Relaxed structures from a DFT study of interstitial H in amorphous In-Ga-Zn oxide (In:Ga:Zn = 1:3:6)

They can include metastable forms and reference structures, such as a clean host or a free molecule. Learned potentials proposed many of the starting structures, and made any amorphous part.

A periodic cell (Ga21HIn7O84Zn42, charge +1), relaxed in HSE06:
155
Lattice="12.5287 0 0 0 12.5287 0 0 0 12.5287" pbc="T T T"
O 10.444 5.924 0
O 4.845 4.165 0.104
O 1.593 5.084 0.105
Zn 11.679 1.802 0.209
O 4.657 11.992 0.195
Zn 3.509 5.573 0.515
In 8.484 8.856 0.478
Ga 9.4 12.164 0.582
O 7.334 5.073 0.807
O 6.545 1.857 0.869
O 10.512 3.148 0.943
O 3.223 9.377 0.98
O 6.647 9.653 1.048
Ga 6.258 3.607 1.347
Zn 4.948 8.54 1.298
O 9.671 10.432 1.251
O 0.138 10.026 1.473
O 0.199 0.915 1.641
Zn 1.875 2.088 1.637
Zn 1.482 8.492 1.634
Zn 4.954 0.693 1.684
O 0.064 6.605 1.745
Zn 1.132 11.722 1.786
Zn 10.671 6.69 1.949
Ga 1.206 5.198 1.999
O 8.767 7.511 1.994
O 9.387 0.625 2.093
O 2.912 5.796 2.312
O 3.312 1.162 2.529
Zn 7.949 5.801 2.521
Ga 11.139 10.173 2.472
O 0.964 3.534 2.623
Ga 9.996 3.377 2.662
Zn 7.059 10.708 2.702
O 6.475 12.451 2.669
Ga 7.766 1.217 2.767
O 8.127 3.081 2.764
O 5.234 3.457 2.81
Zn 11.233 0.772 2.953
O 9.884 5.207 3.027
O 4.96 7.92 3.095
O 10.957 8.543 3.281
Ga 3.464 6.98 3.581
O 1.962 8.103 3.561
O 1.968 11.378 3.583
O 11.338 11.534 3.67
Zn 9.051 8.455 3.753
O 10.962 2.439 3.941
Ga 2.748 0.46 4.088
O 6.983 5.375 4.146
O 7.599 9.657 4.13
Ga 5.273 4.568 4.169
Zn 0.07 8.07 4.38
Zn 5.738 8.99 4.469
In 0.609 3.064 4.634
Zn 2.543 9.727 4.589
O 7.893 1.338 4.662
Zn 7.665 3.379 4.721
O 1.18 1.119 4.825
O 4.241 5.859 4.834
Zn 10.012 5.676 4.903
Zn 0.33 11.672 4.871
O 1.584 4.816 5.35
O 11.7 6.619 5.327
O 4.297 10.004 5.31
O 4.02 0.475 5.412
O 8.988 7.392 5.409
O 0.698 9.655 5.412
O 5.746 3.352 5.638
Zn 7.12 6.605 5.622
O 9.095 4.143 5.802
Zn 10.32 2.592 5.858
Ga 7.967 0.308 6.127
Ga 5.071 1.72 6.18
O 11.898 3.646 6.247
O 6.318 8.263 6.213
Ga 0.107 5.363 6.327
Zn 3.005 5.725 6.354
Zn 7.994 9.177 6.436
Zn 4.72 11.485 6.468
O 8.468 11.078 6.595
O 3.035 7.59 6.737
Zn 10.425 7.659 6.769
O 6.292 0.465 6.906
O 9.479 1.105 6.936
O 0.015 11.814 6.923
Zn 4.563 8.623 7.048
Ga 0.292 9.922 7.179
Zn 5.787 4.336 7.426
O 7.146 5.75 7.372
H 8.766 11.113 7.522
O 11.2 9.2 7.573
Zn 10.774 12.307 7.557
O 3.896 4.7 7.818
In 9.012 4.74 7.823
O 10.642 5.98 7.766
O 0.8 6.157 7.835
O 4.374 2.029 7.878
Zn 1.008 0.569 8.122
O 4.43 10.527 8.127
O 1.302 2.546 8.21
O 8.685 8.453 8.192
Zn 2.073 7.656 8.392
Ga 3.011 3.134 8.452
O 7.192 3.301 8.495
O 1.461 9.51 8.475
Zn 8.884 1.865 8.752
O 10.117 3.263 8.821
Zn 5.947 1.503 8.897
In 7.199 7.202 8.921
Ga 11.978 6.079 9.037
O 5.381 8.058 9.011
O 11.65 0.726 9.091
Zn 2.664 10.8 9.162
O 9.686 11.327 9.162
In 12.049 2.86 9.343
O 2.191 0.046 9.505
In 10.296 9.175 9.487
Zn 4.009 5.641 9.62
Ga 5.166 9.745 9.644
O 7.628 0.879 9.729
O 8.478 5.664 9.807
O 2.668 6.852 10.033
Zn 7.982 11.553 10.029
Ga 7.269 4.214 10.112
O 3.18 3.712 10.229
O 5.896 5.436 10.213
O 11.409 7.37 10.221
O 12.42 4.794 10.295
Ga 11.058 12.049 10.348
O 6.573 10.43 10.508
O 11.646 10.364 10.649
O 5.535 1.939 10.781
O 3.648 9.888 10.762
Zn 9.666 6.672 10.954
O 8.885 8.457 11.078
Zn 1.735 0.717 11.237
O 0.278 2.154 11.189
Zn 1.479 3.69 11.324
O 8.091 3.193 11.382
Zn 3.027 8.052 11.461
Ga 7.175 1.535 11.62
Ga 4.166 2.81 11.564
O 10.627 0.29 11.934
In 0 6.406 11.971
Zn 0.371 9.952 11.985
Zn 5.989 5.861 12.109
O 7.86 12.305 12.1
O 1.14 8.15 12.178
Zn 6.263 11.119 12.299
O 1.652 11.561 12.321
O 2.697 2.078 12.358
Ga 3.332 10.82 12.397
Zn 9.298 4.269 12.511
O 4.603 7.119 12.483

A periodic cell (Ga21HIn7O84Zn42, charge +1), relaxed in r2SCAN:
155
Lattice="12.5287 0 0 0 12.5287 0 0 0 12.5287" pbc="T T T"
O 4.875 4.19 0.054
Zn 9.319 4.353 0.053
O 1.666 5.104 0.115
Zn 11.691 1.825 0.25
O 10.474 6.079 0.156
O 4.622 12.1 0.171
Zn 3.565 5.629 0.458
In 8.399 8.93 0.495
Ga 9.413 12.19 0.592
O 7.361 5.127 0.815
O 6.609 1.906 0.878
O 10.585 3.237 0.956
O 6.579 9.781 1.012
O 3.218 9.475 1.074
O 9.668 10.433 1.232
Ga 6.25 3.657 1.303
Zn 4.926 8.636 1.292
O 0.158 9.99 1.508
Zn 1.868 2.07 1.627
Zn 4.925 0.776 1.686
O 0.189 0.919 1.695
Zn 1.528 8.483 1.654
O 0.268 6.664 1.796
Zn 1.12 11.718 1.84
Ga 1.356 5.203 2.033
O 9.371 0.659 2.106
Zn 10.91 6.669 2.085
O 8.089 7.618 2.171
O 3.077 5.795 2.309
H 7.178 7.86 2.439
Ga 11.124 10.127 2.448
O 3.288 1.179 2.566
O 1.02 3.543 2.628
Zn 8.004 5.613 2.608
O 6.42 0.03 2.678
Ga 7.742 1.319 2.743
Ga 10.078 3.417 2.691
Zn 7.004 10.837 2.685
O 8.204 3.185 2.782
O 5.292 3.478 2.812
Zn 11.198 0.744 2.989
O 9.931 5.283 3.028
O 5.121 7.951 3.076
O 10.815 8.429 3.126
Ga 3.598 7.017 3.57
O 2.07 8.104 3.584
O 1.948 11.367 3.629
O 11.314 11.477 3.664
Zn 9.04 8.561 3.915
O 11.019 2.443 3.955
O 7.561 9.727 4.03
Ga 2.747 0.448 4.128
Ga 5.322 4.571 4.199
O 7.025 5.384 4.246
Zn 0.181 7.974 4.41
Zn 5.764 9.099 4.504
O 7.844 1.398 4.647
In 0.641 3.034 4.645
Zn 2.538 9.735 4.632
Zn 7.707 3.384 4.793
O 1.168 1.07 4.891
O 4.34 5.921 4.861
Zn 0.282 11.675 4.908
Zn 10.077 5.679 4.98
O 11.844 6.466 5.131
O 4.053 0.481 5.417
O 1.703 4.738 5.389
O 9.039 7.337 5.398
O 0.655 9.601 5.4
O 4.286 10.018 5.352
O 5.746 3.372 5.67
Zn 7.149 6.721 5.656
O 9.166 4.13 5.814
Zn 10.392 2.558 5.923
Ga 8.032 0.308 6.092
Ga 5.114 1.719 6.207
O 11.952 3.641 6.282
Ga 0.194 5.342 6.298
Zn 3.076 5.722 6.347
O 6.383 8.413 6.271
O 8.675 11.153 6.443
Zn 4.704 11.524 6.516
O 3.053 7.585 6.741
Zn 7.84 9.532 6.757
O 6.349 0.465 6.927
O 9.576 1.075 6.877
O 12.363 11.744 6.93
Zn 10.085 7.783 6.966
Zn 4.563 8.641 7.072
Ga 0.241 9.875 7.179
Zn 10.379 11.646 7.314
Zn 5.781 4.404 7.432
O 7.139 5.824 7.381
O 11.07 9.317 7.585
O 10.556 6.057 7.73
O 3.888 4.689 7.836
In 8.974 4.693 7.839
O 0.751 6.189 7.83
O 4.428 1.991 7.92
Zn 0.731 0.555 8.1
O 4.331 10.576 8.146
O 1.308 2.508 8.235
O 8.619 8.501 8.294
Ga 3.034 3.073 8.443
Zn 2.082 7.604 8.392
O 7.141 3.406 8.503
O 1.413 9.437 8.466
Zn 6.171 1.598 8.829
Zn 9.423 1.577 8.791
O 10.15 3.335 8.879
Ga 11.893 6.12 9.004
In 7.144 7.188 9.014
O 5.344 8.134 9.014
O 11.446 0.865 9.122
Zn 2.548 10.794 9.159
O 9.699 11.294 9.286
In 12.098 2.951 9.382
O 1.901 12.505 9.506
In 10.28 9.215 9.606
O 7.846 0.994 9.725
Zn 4.006 5.584 9.651
Ga 5.115 9.823 9.651
O 8.502 5.689 9.859
Zn 7.951 11.621 9.944
O 2.665 6.811 10.044
Ga 7.29 4.233 10.147
O 3.214 3.679 10.23
O 5.918 5.514 10.231
O 11.364 7.407 10.233
O 12.411 4.898 10.325
Ga 11.091 12.082 10.356
O 6.532 10.544 10.475
O 11.725 10.401 10.665
O 5.646 1.962 10.751
O 3.602 9.931 10.789
Zn 9.671 6.656 11.033
O 8.829 8.425 11.138
Zn 1.698 0.726 11.241
O 0.303 2.209 11.243
O 8.14 3.274 11.445
Zn 1.56 3.671 11.391
Zn 3.052 8.074 11.402
Ga 4.233 2.769 11.542
Ga 7.288 1.586 11.606
In 0.067 6.437 11.95
O 10.683 0.299 11.983
Zn 0.412 9.983 12.015
Zn 6.043 5.952 12.127
O 7.879 12.342 12.105
O 1.202 8.186 12.167
Zn 6.234 11.255 12.26
O 2.75 2.054 12.361
Ga 3.32 10.878 12.433
O 1.632 11.606 12.381
O 4.633 7.205 12.467

A periodic cell (Ga21HIn7O84Zn42, charge +1), relaxed in HSE06:
155
Lattice="12.5287 0 0 0 12.5287 0 0 0 12.5287" pbc="T T T"
O 4.876 4.181 0.049
Zn 9.314 4.343 0.052
O 1.654 5.101 0.114
O 10.478 6.069 0.14
Zn 11.684 1.823 0.248
O 4.62 12.068 0.201
Zn 3.564 5.609 0.471
In 8.409 8.948 0.502
Ga 9.404 12.201 0.59
O 7.358 5.115 0.82
O 6.593 1.906 0.866
O 10.57 3.228 0.963
O 3.209 9.441 1.043
O 6.584 9.777 0.995
O 9.66 10.449 1.234
Ga 6.251 3.648 1.301
Zn 4.927 8.622 1.284
O 0.151 9.988 1.503
Zn 1.879 2.069 1.638
Zn 1.51 8.47 1.645
Zn 4.936 0.767 1.694
O 0.196 0.922 1.687
O 0.258 6.653 1.792
Zn 1.107 11.714 1.836
Ga 1.346 5.201 2.026
O 9.372 0.658 2.107
Zn 10.901 6.672 2.078
O 8.078 7.621 2.144
O 3.055 5.807 2.305
H 7.181 7.881 2.422
Ga 11.119 10.126 2.441
O 3.299 1.182 2.576
O 1.029 3.55 2.638
Zn 7.994 5.622 2.607
O 6.437 0.039 2.695
Ga 10.066 3.417 2.693
Zn 7.007 10.839 2.657
Ga 7.759 1.312 2.772
O 8.198 3.173 2.788
O 5.285 3.505 2.802
Zn 11.204 0.747 2.982
O 9.922 5.281 3.026
O 5.105 7.961 3.076
O 10.783 8.436 3.094
Ga 3.596 7.016 3.561
O 2.073 8.106 3.587
O 1.948 11.38 3.631
O 11.326 11.476 3.649
O 11.014 2.446 3.944
Zn 9.032 8.565 3.915
O 7.551 9.725 4.004
Ga 2.742 0.459 4.13
Ga 5.324 4.573 4.2
O 7.021 5.386 4.25
Zn 0.232 7.957 4.455
Zn 5.766 9.1 4.505
In 0.642 3.04 4.641
Zn 2.544 9.748 4.617
O 7.865 1.401 4.666
Zn 7.707 3.391 4.795
O 4.325 5.912 4.843
O 1.165 1.085 4.878
Zn 0.281 11.673 4.908
Zn 10.085 5.683 4.977
O 11.858 6.461 5.139
O 4.035 0.493 5.43
O 1.703 4.72 5.409
O 9.052 7.346 5.401
O 0.664 9.607 5.415
O 4.288 10.022 5.351
O 5.742 3.366 5.664
Zn 7.172 6.718 5.667
O 9.167 4.133 5.822
Zn 10.385 2.554 5.906
Ga 8.029 0.312 6.108
Ga 5.106 1.721 6.21
O 11.949 3.639 6.257
Ga 0.197 5.328 6.306
Zn 3.084 5.716 6.346
O 6.391 8.412 6.265
O 8.661 11.156 6.447
Zn 4.693 11.527 6.513
O 3.068 7.572 6.755
Zn 7.846 9.525 6.778
O 6.343 0.473 6.923
O 9.574 1.075 6.887
O 12.356 11.748 6.932
Zn 10.093 7.774 6.982
Zn 4.57 8.643 7.068
Ga 0.235 9.889 7.185
Zn 10.369 11.65 7.316
Zn 5.788 4.391 7.43
O 7.153 5.813 7.385
O 11.072 9.316 7.594
O 10.557 6.046 7.734
O 3.895 4.682 7.836
In 8.985 4.687 7.84
O 0.74 6.187 7.831
O 4.421 2.002 7.916
Zn 0.722 0.561 8.119
O 4.336 10.571 8.145
O 1.298 2.523 8.257
O 8.628 8.493 8.306
Ga 3.028 3.078 8.445
Zn 2.073 7.61 8.389
O 7.149 3.408 8.506
O 1.413 9.448 8.458
Zn 6.165 1.602 8.834
Zn 9.426 1.589 8.795
O 10.161 3.344 8.886
Ga 11.891 6.118 9.005
In 7.153 7.177 8.998
O 5.381 8.144 9.011
O 11.445 0.869 9.142
Zn 2.559 10.794 9.159
O 9.701 11.29 9.291
In 12.096 2.95 9.405
O 1.905 12.504 9.505
Zn 4.011 5.584 9.641
In 10.29 9.22 9.609
Ga 5.12 9.822 9.647
O 7.846 1.005 9.727
O 8.505 5.7 9.858
Zn 7.955 11.638 9.947
O 2.689 6.825 10.035
Ga 7.303 4.245 10.137
O 3.219 3.676 10.228
O 5.93 5.512 10.227
O 11.364 7.409 10.22
O 12.405 4.902 10.325
Ga 11.082 12.08 10.361
O 6.526 10.563 10.457
O 11.717 10.404 10.668
O 5.629 1.932 10.752
O 3.612 9.93 10.787
Zn 9.675 6.682 11.03
Zn 1.702 0.721 11.245
O 0.304 2.213 11.248
O 8.861 8.454 11.162
O 8.123 3.278 11.44
Zn 1.573 3.664 11.395
Zn 3.047 8.07 11.414
Ga 4.236 2.767 11.536
Ga 7.275 1.592 11.604
In 0.055 6.422 11.949
O 10.676 0.295 11.983
Zn 0.409 9.974 12.013
Zn 6.037 5.932 12.124
O 7.875 12.354 12.105
O 1.178 8.166 12.156
Zn 6.233 11.255 12.243
O 2.753 2.06 12.357
Ga 3.318 10.862 12.432
O 1.639 11.595 12.379
O 4.631 7.182 12.474

A periodic cell (Ga21HIn7O84Zn42, charge +1), relaxed in r2SCAN:
155
Lattice="12.5287 0 0 0 12.5287 0 0 0 12.5287" pbc="T T T"
O 10.475 5.95 0.029
O 4.811 4.173 0.062
O 1.596 5.079 0.127
Zn 6.352 11.304 0.136
O 4.617 12.09 0.148
Zn 11.698 1.811 0.243
Zn 3.486 5.585 0.505
In 8.545 8.838 0.475
Ga 9.489 12.149 0.567
O 7.278 5.156 0.846
O 6.742 1.989 0.876
O 10.53 3.15 1.002
O 3.21 9.491 1.097
O 6.617 9.505 1.072
O 9.76 10.407 1.179
Ga 6.187 3.688 1.293
Zn 4.83 8.497 1.337
O 0.172 10.023 1.496
Zn 1.869 2.093 1.63
O 0.214 0.924 1.687
Zn 1.504 8.504 1.662
Zn 4.83 0.595 1.775
O 0.088 6.632 1.775
Zn 1.148 11.728 1.824
Ga 1.213 5.205 2.036
Zn 10.699 6.725 2.005
O 8.809 7.52 2.012
O 9.414 0.641 2.059
H 6.863 9.611 2.055
O 6.537 12.31 2.196
O 2.936 5.79 2.331
Ga 7.706 1.274 2.481
Zn 7.951 5.854 2.54
Ga 11.159 10.173 2.474
O 3.291 1.224 2.618
O 0.976 3.529 2.639
Ga 10.045 3.385 2.739
O 5.276 3.459 2.818
Zn 11.217 0.78 2.975
O 8.211 3.011 2.996
O 9.885 5.22 3.047
O 4.931 7.898 3.132
O 10.934 8.563 3.311
Ga 3.435 6.967 3.641
O 1.95 8.109 3.595
O 7.412 9.631 3.577
O 1.952 11.403 3.635
Zn 7.341 11.443 3.727
O 11.325 11.539 3.678
Zn 9.002 8.528 3.775
O 11.029 2.437 3.999
Ga 2.739 0.472 4.173
Ga 5.279 4.596 4.164
O 6.969 5.471 4.169
O 7.642 0.651 4.411
Zn 0.05 8.087 4.391
Zn 5.693 9.087 4.421
Zn 2.527 9.737 4.625
In 0.625 3.07 4.67
Zn 7.666 3.586 4.747
Zn 9.998 5.723 4.923
O 4.241 5.849 4.884
Zn 0.282 11.695 4.923
O 1.2 1.117 4.969
O 1.577 4.89 5.31
O 11.675 6.665 5.339
O 4.131 0.476 5.385
O 8.981 7.415 5.361
O 0.689 9.659 5.431
O 4.271 10.051 5.35
O 5.829 3.361 5.628
Zn 7.118 6.763 5.641
O 9.136 4.147 5.82
Zn 10.392 2.592 5.947
Ga 8.035 0.26 6.155
Ga 5.154 1.726 6.211
O 6.39 8.489 6.18
O 11.933 3.685 6.303
Ga 0.096 5.415 6.31
Zn 2.985 5.731 6.386
O 8.687 11.072 6.369
Zn 4.651 11.526 6.552
O 3.115 7.606 6.747
O 9.538 1.091 6.831
Zn 10.292 7.719 6.814
Zn 7.937 9.418 6.795
O 12.344 11.763 6.939
O 6.393 0.524 6.986
Zn 4.621 8.672 7.094
Ga 0.273 9.909 7.199
Zn 10.372 11.545 7.295
Zn 5.758 4.421 7.418
O 7.106 5.845 7.353
O 11.088 9.331 7.55
O 3.857 4.665 7.811
O 10.584 6.03 7.778
O 0.783 6.221 7.819
O 4.422 1.988 7.902
In 8.961 4.711 7.85
Zn 0.727 0.558 8.089
O 1.287 2.507 8.202
O 4.404 10.635 8.215
O 8.684 8.41 8.266
Ga 3.015 3.045 8.432
Zn 2.112 7.648 8.379
O 7.109 3.413 8.487
O 1.45 9.473 8.476
Zn 9.409 1.533 8.781
Zn 6.177 1.595 8.839
O 10.126 3.298 8.832
Ga 11.95 6.115 9.02
In 7.161 7.186 9.027
O 5.42 8.221 9.003
O 11.419 0.846 9.09
Zn 2.595 10.821 9.181
O 9.651 11.267 9.28
In 12.072 2.934 9.355
O 1.916 0.002 9.488
Zn 3.974 5.545 9.646
In 10.281 9.179 9.564
O 7.842 0.963 9.735
Ga 5.179 9.873 9.747
O 8.47 5.662 9.828
O 2.662 6.804 10.014
Ga 7.244 4.22 10.14
Zn 7.933 11.579 10.092
O 3.195 3.652 10.218
O 5.885 5.512 10.227
O 11.4 7.398 10.236
O 12.449 4.859 10.3
Ga 11.084 12.049 10.313
O 11.736 10.373 10.612
O 6.513 10.546 10.733
O 5.679 2.027 10.765
O 3.587 9.9 10.784
Zn 9.674 6.629 10.961
O 8.823 8.397 11.065
Zn 1.678 0.718 11.239
O 0.285 2.2 11.22
O 8.168 3.289 11.409
Zn 1.52 3.686 11.351
Zn 3.014 8.053 11.389
Ga 4.206 2.743 11.541
Ga 7.334 1.594 11.589
O 10.74 0.27 11.948
In 0.028 6.428 11.972
Zn 0.398 9.986 12.005
Zn 5.982 5.945 12.121
O 7.94 12.361 12.113
O 1.186 8.172 12.193
O 2.73 2.038 12.365
Ga 3.333 10.853 12.413
O 1.643 11.595 12.358
Zn 9.395 4.293 12.51
O 4.538 7.148 12.466

A periodic cell (Ga21HIn7O84Zn42, charge +1), relaxed in HSE06:
155
Lattice="12.5287 0 0 0 12.5287 0 0 0 12.5287" pbc="T T T"
O 10.481 5.933 0.003
O 4.804 4.16 0.056
O 1.584 5.074 0.12
Zn 6.347 11.3 0.106
Zn 11.702 1.793 0.243
O 4.607 12.056 0.177
Zn 3.48 5.566 0.509
In 8.557 8.855 0.498
Ga 9.478 12.155 0.571
O 6.776 2.009 0.873
O 7.239 5.17 0.858
O 10.54 3.138 1.011
O 3.2 9.466 1.076
O 6.627 9.507 1.067
O 9.756 10.42 1.194
Ga 6.18 3.688 1.287
Zn 4.828 8.488 1.33
O 0.165 10.023 1.495
Zn 1.879 2.092 1.641
O 0.222 0.923 1.687
Zn 1.49 8.495 1.653
Zn 4.817 0.553 1.802
O 0.075 6.619 1.757
Zn 1.142 11.723 1.826
Ga 1.203 5.203 2.022
Zn 10.692 6.702 1.99
O 8.818 7.516 2.002
H 6.861 9.616 2.046
O 9.413 0.646 2.057
O 6.543 12.334 2.209
O 2.913 5.805 2.319
Ga 7.71 1.287 2.481
Zn 7.95 5.847 2.533
Ga 11.16 10.178 2.477
O 3.291 1.218 2.634
O 0.986 3.537 2.647
Ga 10.04 3.384 2.738
O 5.273 3.471 2.812
Zn 11.217 0.785 2.972
O 8.216 3.012 3.008
O 9.881 5.215 3.05
O 4.915 7.909 3.13
O 10.934 8.576 3.313
Ga 3.428 6.968 3.627
O 1.943 8.107 3.595
O 7.416 9.635 3.569
O 1.95 11.414 3.646
Zn 7.379 11.45 3.709
O 11.335 11.544 3.671
Zn 9.004 8.522 3.772
O 11.031 2.442 3.99
Ga 2.728 0.481 4.186
Ga 5.281 4.594 4.162
O 6.964 5.472 4.171
O 7.674 0.649 4.415
Zn 0.042 8.096 4.4
Zn 5.698 9.088 4.416
Zn 2.523 9.738 4.615
In 0.627 3.078 4.665
Zn 7.667 3.6 4.751
Zn 10.01 5.718 4.928
O 4.227 5.84 4.856
Zn 0.279 11.692 4.929
O 1.197 1.135 4.97
O 1.586 4.87 5.326
O 11.686 6.659 5.345
O 4.27 10.048 5.346
O 4.115 0.487 5.402
O 8.993 7.413 5.362
O 0.687 9.664 5.44
O 5.821 3.357 5.623
Zn 7.139 6.761 5.648
O 9.133 4.147 5.834
Zn 10.393 2.593 5.932
Ga 8.037 0.268 6.159
Ga 5.151 1.727 6.219
O 6.398 8.487 6.172
O 11.931 3.695 6.276
Ga 0.111 5.412 6.309
Zn 3.003 5.723 6.38
O 8.674 11.08 6.379
Zn 4.628 11.522 6.546
O 9.537 1.097 6.836
O 3.132 7.588 6.764
Zn 10.298 7.713 6.822
Zn 7.934 9.42 6.814
O 12.336 11.763 6.945
O 6.399 0.544 6.984
Zn 4.628 8.669 7.088
Ga 0.263 9.916 7.202
Zn 10.362 11.548 7.3
Zn 5.766 4.406 7.417
O 7.116 5.833 7.354
O 11.086 9.33 7.559
O 3.862 4.653 7.812
O 10.572 6.028 7.784
O 0.767 6.221 7.821
O 4.42 1.995 7.902
In 8.97 4.706 7.856
Zn 0.719 0.56 8.106
O 1.279 2.516 8.219
O 4.405 10.632 8.212
O 8.684 8.416 8.285
Ga 3.011 3.045 8.432
Zn 2.1 7.647 8.374
O 7.116 3.42 8.499
O 1.446 9.478 8.464
Zn 9.414 1.546 8.779
Zn 6.177 1.602 8.849
O 10.137 3.31 8.843
Ga 11.939 6.11 9.018
In 7.164 7.179 8.999
O 5.452 8.232 8.997
O 11.417 0.851 9.108
Zn 2.598 10.815 9.177
O 9.652 11.265 9.285
In 12.072 2.932 9.371
O 1.922 12.527 9.486
Zn 3.972 5.54 9.636
In 10.288 9.185 9.569
O 7.85 0.978 9.744
Ga 5.178 9.873 9.739
O 8.468 5.682 9.825
O 2.676 6.81 10.006
Ga 7.256 4.242 10.137
Zn 7.935 11.597 10.091
O 3.198 3.642 10.215
O 5.889 5.512 10.226
O 11.4 7.399 10.226
O 12.44 4.859 10.295
Ga 11.074 12.047 10.317
O 11.73 10.377 10.611
O 6.505 10.565 10.712
O 5.669 1.994 10.779
O 3.592 9.896 10.78
Zn 9.672 6.661 10.959
O 8.864 8.436 11.101
Zn 1.684 0.711 11.239
O 0.285 2.199 11.221
O 8.162 3.303 11.402
Zn 1.528 3.676 11.351
Zn 3.005 8.047 11.393
Ga 4.205 2.736 11.535
Ga 7.334 1.605 11.589
O 10.73 0.261 11.951
In 0.023 6.417 11.961
Zn 0.392 9.98 12.004
Zn 5.965 5.94 12.117
O 7.936 12.367 12.115
O 1.166 8.158 12.183
O 2.731 2.039 12.361
Ga 3.324 10.835 12.408
O 1.646 11.585 12.357
Zn 9.444 4.261 12.472
O 4.523 7.136 12.471

A periodic cell (Ga21HIn7O84Zn42, charge -1), relaxed in r2SCAN:
155
Lattice="12.5287 0 0 0 12.5287 0 0 0 12.5287" pbc="T T T"
O 10.446 5.924 0.039
O 4.814 4.336 0.139
O 1.611 5.17 0.093
Zn 11.708 1.798 0.261
Zn 3.495 5.758 0.437
In 8.564 8.796 0.482
Ga 9.412 12.186 0.617
O 6.265 1.951 0.656
O 7.368 5.042 0.849
O 10.482 3.114 0.938
O 3.288 9.474 0.942
O 6.713 9.691 0.885
Zn 5.03 8.655 1.228
O 9.706 10.426 1.243
Ga 6.205 3.62 1.374
Zn 4.993 0.676 1.522
O 0.187 10.094 1.488
Zn 1.949 2.14 1.582
Zn 1.563 8.602 1.649
O 0.276 0.953 1.664
O 0.062 6.632 1.777
Zn 1.224 11.77 1.783
Ga 1.257 5.264 1.99
Zn 10.683 6.659 2.022
O 8.803 7.483 2.045
O 9.447 0.559 2.199
O 2.947 5.941 2.265
O 3.332 1.06 2.392
Ga 11.164 10.212 2.48
Zn 7.134 10.713 2.539
O 1.078 3.584 2.598
Zn 8.006 5.774 2.584
O 6.492 12.45 2.57
Ga 9.95 3.316 2.662
O 8.071 2.958 2.802
O 5.152 3.501 2.821
Ga 7.837 1.085 2.947
Zn 11.322 0.76 2.996
O 5.064 8.023 3.023
O 9.903 5.14 3.068
O 10.995 8.582 3.288
Ga 3.557 7.112 3.525
O 2.047 8.227 3.545
O 1.995 11.394 3.588
O 11.401 11.533 3.721
Zn 9.106 8.419 3.849
O 10.974 2.419 3.904
Ga 2.778 0.492 4.016
O 7.707 9.717 3.998
Ga 5.293 4.623 4.172
O 7.034 5.315 4.181
Zn 0.139 8.241 4.359
Zn 5.891 9.081 4.405
In 0.552 3.11 4.587
Zn 2.63 9.814 4.646
O 1.219 1.182 4.754
O 7.767 1.222 4.789
Zn 7.645 3.279 4.806
O 4.312 5.994 4.791
Zn 0.379 11.748 4.943
Zn 10.265 5.433 4.993
O 9.135 7.144 5.328
O 4.418 10.049 5.285
O 4.014 0.492 5.354
O 11.881 6.837 5.366
O 1.765 4.714 5.466
O 0.795 9.744 5.46
Zn 7.266 6.59 5.633
O 5.662 3.416 5.653
O 11.704 4.18 5.77
O 9.081 3.92 5.894
Zn 10.456 2.512 5.998
O 6.372 8.235 6.111
Ga 4.87 1.834 6.192
Ga 7.754 0.217 6.303
Ga 0.32 5.554 6.255
Zn 3.137 5.806 6.33
H 11.614 1.508 6.49
Zn 4.85 11.534 6.47
Zn 10.445 7.638 6.705
O 3.015 7.665 6.714
Zn 7.812 9.267 6.81
Zn 4.611 8.631 6.947
O 6.067 0.645 7.008
O 0.068 11.822 6.988
O 9.194 0.966 7.149
O 7.63 11.092 7.074
Ga 0.279 9.942 7.222
Zn 5.796 4.392 7.43
O 7.154 5.78 7.399
Zn 10.825 0.019 7.527
O 11.212 9.143 7.578
O 10.597 5.987 7.803
O 4.184 2.143 7.886
In 8.983 4.692 7.864
O 3.931 4.839 7.86
O 0.85 6.17 7.9
Zn 1.009 0.649 8.135
O 4.373 10.511 8.059
O 1.209 2.665 8.225
O 8.684 8.349 8.26
Zn 2.085 7.705 8.4
Ga 2.908 3.321 8.46
O 7.172 3.309 8.469
O 1.433 9.528 8.548
Zn 5.856 1.581 8.832
O 10.097 3.172 8.803
Zn 8.76 1.842 8.852
O 5.371 8.024 8.924
Ga 11.957 6.07 9.029
In 7.204 7.115 9.087
Zn 2.655 10.86 9.109
Zn 7.822 11.459 9.069
O 11.714 0.707 9.205
O 9.75 11.303 9.175
O 2.25 0.121 9.484
In 11.987 2.829 9.459
In 10.275 9.187 9.494
Zn 4.069 5.799 9.633
Ga 5.16 9.728 9.551
O 7.448 0.774 9.747
O 8.466 5.524 9.882
O 2.658 6.92 10.061
O 3.139 3.859 10.244
Ga 7.109 4.069 10.182
O 11.412 7.365 10.245
O 6.657 10.449 10.228
O 12.385 4.803 10.326
O 5.92 5.52 10.258
Ga 10.992 12.011 10.386
O 5.691 2.478 10.612
O 3.669 9.916 10.7
O 11.624 10.329 10.73
Zn 9.678 6.58 10.934
O 8.817 8.334 11.057
Zn 1.787 0.778 11.22
O 0.342 2.202 11.281
Zn 1.466 3.79 11.306
O 8.191 3.119 11.353
Zn 3.033 8.144 11.458
Ga 7.182 1.515 11.579
Ga 4.212 2.982 11.555
O 10.683 0.286 11.999
In 12.513 6.481 11.996
Zn 0.405 10.016 12.01
Zn 6.436 11.114 12.014
Zn 6.059 5.924 12.181
O 1.177 8.209 12.228
O 2.822 2.096 12.325
Ga 3.412 10.894 12.315
O 1.713 11.617 12.302
O 7.852 12.415 12.256
O 4.678 7.235 12.42
Zn 9.305 4.26 12.484
O 4.807 12.008 12.502
